Relaxed structures: P21/m ZrSe3(001) on P4/nmm SnO(001)

3 cells of ZrSe3(001) on 4 of SnO(001), with [100] along [110]; the film is strained by −0.9% and −4.8% in the plane and +2.7% along its normal. The learned potential PET-MAD placed the film on the substrate, for up to three pairs of terminations. DFT then relaxed up to 6 Å on each side of the interface, with the rest of the substrate held and the rest of the film rigid, and the same atoms of each slab alone.

The interface (40 O, 54 Se, 40 Sn and 18 Zr atoms), relaxed in r2SCAN+rVV10:
152
Lattice="3.7972 3.7972 0 -7.5945 7.5945 0 0 0 64.8" pbc="T T F"
Sn -0.005 1.901 6.858
Sn -3.802 5.698 6.858
Sn -0.005 5.698 6.858
Sn -3.802 9.496 6.858
O 1.893 1.902 8.02
O -0.006 3.801 8.02
O 3.792 3.801 8.02
O -1.905 5.699 8.02
O 1.892 5.699 8.02
O -3.803 7.598 8.02
O -0.006 7.598 8.02
O -1.905 9.496 8.02
Sn -1.903 3.801 9.172
Sn 1.894 3.801 9.172
Sn -5.7 7.598 9.172
Sn -1.903 7.598 9.172
Sn 0 1.899 11.763
Sn -3.797 5.696 11.763
Sn 0 5.696 11.763
Sn -3.797 9.493 11.763
O 0 0 12.915
O -1.899 1.899 12.915
O 1.899 1.899 12.915
O -3.797 3.797 12.915
O 0 3.797 12.915
O -5.696 5.696 12.915
O -1.899 5.696 12.915
O -3.797 7.594 12.915
Sn -1.899 3.797 14.067
Sn 1.899 3.797 14.067
Sn -5.696 7.594 14.067
Sn -1.899 7.594 14.067
Sn 0 1.899 16.534
Sn -3.797 5.696 16.534
Sn 0 5.696 16.534
Sn -3.797 9.493 16.534
O 0 0 17.686
O -1.899 1.899 17.686
O 1.899 1.899 17.686
O -3.797 3.797 17.686
O 0 3.797 17.686
O -5.696 5.696 17.686
O -1.899 5.696 17.686
O -3.797 7.594 17.686
Sn -1.899 3.797 18.837
Sn 1.899 3.797 18.837
Sn -5.696 7.594 18.837
Sn -1.899 7.594 18.837
Sn 0 1.899 21.305
Sn -3.797 5.696 21.305
Sn 0 5.696 21.305
Sn -3.797 9.493 21.305
O 0 0 22.456
O -1.899 1.899 22.456
O 1.899 1.899 22.456
O -3.797 3.797 22.456
O 0 3.797 22.456
O -5.696 5.696 22.456
O -1.899 5.696 22.456
O -3.797 7.594 22.456
Sn -1.899 3.797 23.608
Sn 1.899 3.797 23.608
Sn -5.696 7.594 23.608
Sn -1.899 7.594 23.608
Sn -3.801 5.695 26.112
Sn 0.022 5.681 26.149
Sn 0.015 1.907 26.197
Sn -3.808 9.515 26.16
O -1.89 1.908 27.329
O 0.011 3.808 27.341
O -5.694 5.694 27.275
O -1.902 5.691 27.253
O -7.58 7.604 27.341
O -3.798 7.591 27.262
O -0.002 7.592 27.263
O -5.682 9.504 27.349
Sn -1.898 7.586 28.425
Sn -1.92 3.825 28.456
Sn 1.91 3.812 28.512
Sn -5.663 7.574 28.468
Se -4.548 5.052 32.043
Se -2.068 2.465 32.142
Se -0.402 4.135 32.093
Se -7.133 7.534 32.137
Se -5.455 9.192 32.096
Se -2.877 6.718 32.178
Zr 0.047 2.049 33.804
Zr -2.486 4.58 33.798
Zr -5.017 7.11 33.797
Se 1.943 3.945 34.763
Se -0.587 6.478 34.762
Se -3.118 9.009 34.763
Se -1.22 3.315 35.838
Se -3.753 5.843 35.837
Se -6.281 8.376 35.838
Zr 0.677 5.21 36.8
Zr -1.855 7.741 36.8
Zr -4.386 10.273 36.8
Se 1.168 3.081 38.519
Se 2.744 4.84 38.465
Se -1.364 5.613 38.519
Se 0.213 7.372 38.465
Se -3.895 8.144 38.519
Se -2.319 9.903 38.465
Se -1.321 3.314 41.793
Se 0.915 5.345 41.848
Se -3.852 5.846 41.793
Se -1.617 7.876 41.848
Se -6.384 8.377 41.793
Se -4.149 10.408 41.848
Zr -0.816 1.181 43.517
Zr -3.348 3.712 43.517
Zr -5.879 6.244 43.517
Se 1.078 3.079 44.477
Se -1.454 5.61 44.477
Se -3.985 8.142 44.477
Se -2.083 2.448 45.552
Se -4.615 4.979 45.552
Se -7.146 7.511 45.552
Zr -0.188 4.345 46.516
Zr -2.72 6.877 46.516
Zr -5.251 9.408 46.516
Se 0.303 2.216 48.234
Se 1.879 3.976 48.18
Se -2.229 4.748 48.234
Se -0.652 6.507 48.18
Se -4.76 7.279 48.234
Se -3.184 9.039 48.18
Se -2.185 2.45 51.508
Se -4.717 4.981 51.508
Se -7.248 7.513 51.508
Se 0.05 4.48 51.564
Se -2.482 7.011 51.564
Se -5.013 9.543 51.564
Zr 2.116 4.113 53.233
Zr -0.415 6.645 53.233
Zr -2.947 9.176 53.233
Se 0.212 2.213 54.196
Se -2.319 4.745 54.196
Se -4.851 7.276 54.196
Se 0.846 5.377 55.257
Se -1.686 7.908 55.257
Se -4.217 10.44 55.257
Zr -1.059 3.476 56.231
Zr -3.591 6.007 56.231
Zr -6.122 8.539 56.231
Se -0.606 1.375 57.93
Se 1.034 3.058 57.899
Se -3.138 3.906 57.93
Se -1.497 5.589 57.899
Se -5.669 6.438 57.93
Se -4.029 8.121 57.899

The strained slab of P21/m ZrSe3(001) alone (54 Se and 18 Zr atoms), relaxed in r2SCAN+rVV10:
72
Lattice="3.7972 3.7972 0 -7.5945 7.5945 0 0 0 40.32" pbc="T T F"
Se -2.044 2.487 7.254
Se -0.379 4.157 7.277
Se -4.579 5.015 7.259
Se -2.913 6.685 7.271
Se -7.112 7.544 7.264
Se -5.447 9.214 7.267
Zr 0.048 2.05 8.947
Zr -2.483 4.582 8.947
Zr -5.015 7.113 8.947
Se 1.946 3.948 9.912
Se -0.585 6.479 9.912
Se -3.117 9.011 9.912
Se -1.217 3.316 10.983
Se -3.749 5.847 10.984
Se -6.28 8.379 10.983
Zr 0.68 5.213 11.946
Zr -1.851 7.745 11.946
Zr -4.383 10.276 11.946
Se 2.748 4.844 13.611
Se 0.216 7.375 13.611
Se -2.315 9.907 13.611
Se 1.171 3.084 13.665
Se -1.36 5.616 13.665
Se -3.892 8.147 13.665
Se -1.317 3.318 16.939
Se -3.848 5.849 16.939
Se -6.38 8.381 16.939
Se 0.918 5.348 16.994
Se -1.613 7.88 16.994
Se -4.145 10.411 16.994
Zr -0.813 1.184 18.663
Zr -3.344 3.715 18.663
Zr -5.876 6.247 18.663
Se 1.081 3.082 19.623
Se -1.45 5.613 19.623
Se -3.982 8.145 19.623
Se -2.079 2.451 20.698
Se -4.611 4.983 20.698
Se -7.142 7.514 20.698
Zr -0.185 4.348 21.662
Zr -2.716 6.88 21.662
Zr -5.248 9.411 21.662
Se 1.883 3.979 23.326
Se -0.649 6.511 23.326
Se -3.18 9.042 23.326
Se 0.306 2.22 23.38
Se -2.225 4.751 23.38
Se -4.757 7.283 23.38
Se -2.182 2.453 26.654
Se 0.053 4.483 26.71
Se -4.713 4.984 26.654
Se -2.478 7.015 26.71
Se -7.245 7.516 26.654
Se -5.01 9.546 26.71
Zr 2.12 4.116 28.379
Zr -0.412 6.648 28.379
Zr -2.943 9.179 28.379
Se 0.216 2.216 29.342
Se -2.316 4.748 29.342
Se -4.847 7.279 29.342
Se 0.849 5.38 30.403
Se -1.682 7.911 30.403
Se -4.214 10.443 30.403
Zr -1.056 3.479 31.377
Zr -3.587 6.011 31.377
Zr -6.119 8.542 31.377
Se 1.038 3.061 33.045
Se -1.494 5.592 33.045
Se -4.025 8.124 33.045
Se -0.603 1.378 33.076
Se -3.134 3.909 33.076
Se -5.666 6.441 33.076
